Relaxed structures from a DFT study of HBr adsorbed on a free monolayer of MoS2, with one top S in 16 missing

They can include metastable forms and reference structures, such as a clean host or a free molecule. Learned potentials proposed many of the starting structures, and made any amorphous part.

A slab (BrHMo16S31), relaxed in r2SCAN+rVV10 with the first atom held:
49
Lattice="12.6927 0 0 -6.3464 10.9922 0 0 0 20" pbc="T T F"
S 1.587 0.916 5.052
S 6.331 9.177 5.007
S 4.748 0.935 5.1
S 7.914 0.935 5.1
S 11.075 0.916 5.052
S -0.015 3.678 5.078
S 3.167 3.676 5.091
S 6.331 3.677 5.1
S 9.495 3.676 5.091
S -1.604 6.431 5.078
S 1.574 6.43 5.078
S 4.767 6.424 5.052
S 7.895 6.424 5.052
S -3.195 9.199 5.052
S -0.015 9.188 5.091
S 3.165 9.199 5.052
Mo -0.015 1.817 6.609
Mo 3.153 1.838 6.644
Mo 9.51 1.838 6.644
Mo -1.607 4.594 6.634
Mo 1.576 4.594 6.634
Mo 4.751 4.607 6.644
Mo 7.911 4.607 6.644
Mo -3.216 7.361 6.609
Mo -0.015 7.351 6.634
Mo 3.186 7.361 6.608
Mo 6.331 7.396 6.571
Mo -4.819 10.068 6.571
Mo -1.614 10.094 6.644
Mo 1.583 10.094 6.644
Mo 4.789 10.068 6.571
Mo 6.331 1.849 6.659
S 1.528 0.863 8.164
S 4.734 0.927 8.208
S 7.928 0.927 8.208
S 11.135 0.863 8.164
S -0.015 3.658 8.174
S 3.154 3.683 8.197
S 6.331 3.693 8.208
S 9.508 3.683 8.197
S -1.621 6.44 8.174
S 1.591 6.44 8.174
S 4.783 6.502 8.163
S 7.879 6.502 8.164
S -3.271 9.174 8.164
S -0.015 9.173 8.197
S 3.24 9.174 8.163
H 6.331 9.177 9.3
Br 6.332 9.177 10.735
